Relaxed structures: GaAs0.6875P0.3125/GaAs0.5P0.5 on Al0.5Ga0.5P(001)

Each layer is strained to the substrate's lattice, and an alloy is one quasirandom cell.

Bulk GaAs0.6875P0.3125, strained in its (001) plane (11 As, 16 Ga and 5 P atoms), relaxed in r2SCAN+rVV10:
32
Lattice="7.7061 0 0 0 7.7061 0 0 0 11.3939" pbc="T T T"
Ga 3.856 3.854 0.634
Ga 7.704 3.897 0.674
Ga 3.903 7.704 0.664
Ga 7.657 7.662 0.702
As 1.936 3.86 2.099
As 5.77 3.859 2.102
As 1.935 7.699 2.099
P 5.771 7.698 2.098
Ga 1.926 1.932 3.548
Ga 5.779 1.881 3.498
Ga 5.772 5.824 3.509
Ga 1.933 5.775 3.558
As 3.869 1.929 4.985
As 7.689 1.93 4.984
As 3.869 5.777 4.985
As 7.689 5.777 4.985
Ga 7.704 0.001 6.43
Ga 3.855 7.7 6.421
Ga 3.904 3.86 6.452
Ga 7.654 3.853 6.462
As 1.932 3.862 7.869
P 5.772 3.862 7.872
As 1.933 7.697 7.87
As 5.773 7.698 7.871
Ga 1.972 1.922 9.306
Ga 5.737 1.97 9.258
Ga 5.777 5.737 9.296
Ga 1.928 5.785 9.345
P 3.87 1.925 10.682
As 7.692 1.924 10.682
P 3.868 5.781 10.681
P 7.69 5.781 10.681

A superlattice of the two layers (32 As, 48 Ga and 16 P atoms), relaxed in r2SCAN:
96
Lattice="7.7061 0 0 0 7.7061 0 0 0 33.9531" pbc="T T T"
Ga 3.856 3.888 0.671
Ga 7.704 3.857 0.705
Ga 3.881 7.671 0.71
Ga 7.677 7.701 0.743
As 1.935 3.857 2.129
As 5.772 3.856 2.128
P 5.772 7.7 2.114
As 1.933 7.701 2.154
Ga 5.77 1.879 3.519
Ga 5.783 5.825 3.525
Ga 1.934 1.938 3.582
Ga 1.923 5.766 3.588
As 3.872 1.929 5.01
As 7.686 1.93 4.996
As 3.873 5.774 4.992
As 7.686 5.775 5.009
Ga 7.704 0.003 6.438
Ga 3.855 7.693 6.427
Ga 3.906 3.863 6.461
Ga 7.652 3.85 6.471
As 1.932 3.861 7.87
P 5.772 3.861 7.875
As 1.933 7.695 7.87
As 5.773 7.696 7.871
Ga 5.738 1.967 9.25
Ga 1.971 1.919 9.3
Ga 5.777 5.737 9.289
Ga 1.927 5.784 9.34
P 3.872 1.924 10.667
As 7.69 1.924 10.668
P 3.87 5.78 10.67
P 7.688 5.781 10.668
Ga 3.856 3.852 12.008
Ga 7.705 3.897 12.047
Ga 3.908 7.705 12.037
Ga 7.649 7.662 12.075
As 1.934 7.701 13.447
As 1.936 3.859 13.467
As 5.771 3.858 13.47
P 5.77 7.699 13.48
Ga 1.917 1.92 14.897
Ga 5.788 1.889 14.871
Ga 1.94 5.787 14.902
Ga 5.765 5.814 14.878
As 3.856 1.927 16.324
As 7.702 1.926 16.349
As 3.856 5.781 16.348
As 7.703 5.78 16.323
Ga 3.851 0.008 17.772
Ga 3.825 3.847 17.789
Ga 0.031 3.869 17.799
Ga 0.002 7.692 17.782
P 1.933 3.862 19.178
As 5.775 3.861 19.216
As 1.932 7.7 19.22
As 5.773 7.698 19.222
Ga 5.781 1.928 20.647
Ga 1.926 1.987 20.584
Ga 1.966 5.722 20.617
Ga 5.737 5.778 20.68
P 3.833 5.76 22.041
As 0.02 1.947 22.063
As 3.834 1.944 22.057
As 0.017 5.762 22.055
Ga 3.801 7.653 23.423
Ga 0.001 3.858 23.53
Ga 3.85 3.905 23.475
Ga 0.054 7.704 23.478
P 1.942 3.869 24.85
P 5.762 3.871 24.849
As 5.764 7.692 24.847
P 1.945 7.69 24.851
Ga 1.974 1.93 26.175
Ga 5.729 1.979 26.223
Ga 1.93 5.776 26.222
Ga 5.777 5.73 26.271
As 0.015 1.944 27.6
P 3.834 1.947 27.596
P 0.018 5.759 27.595
P 3.837 5.762 27.598
Ga 3.851 0.001 28.912
Ga 0.058 3.905 29.026
Ga 3.798 3.856 28.976
Ga 0.001 7.652 28.962
P 1.945 3.873 30.421
As 5.765 3.871 30.387
As 1.943 7.691 30.383
As 5.762 7.688 30.379
Ga 5.782 1.925 31.798
Ga 1.924 1.957 31.773
Ga 1.987 5.754 31.831
Ga 5.722 5.78 31.854
As 0.003 1.92 33.234
As 3.85 1.919 33.229
As 0.003 5.788 33.228
P 3.852 5.785 33.257
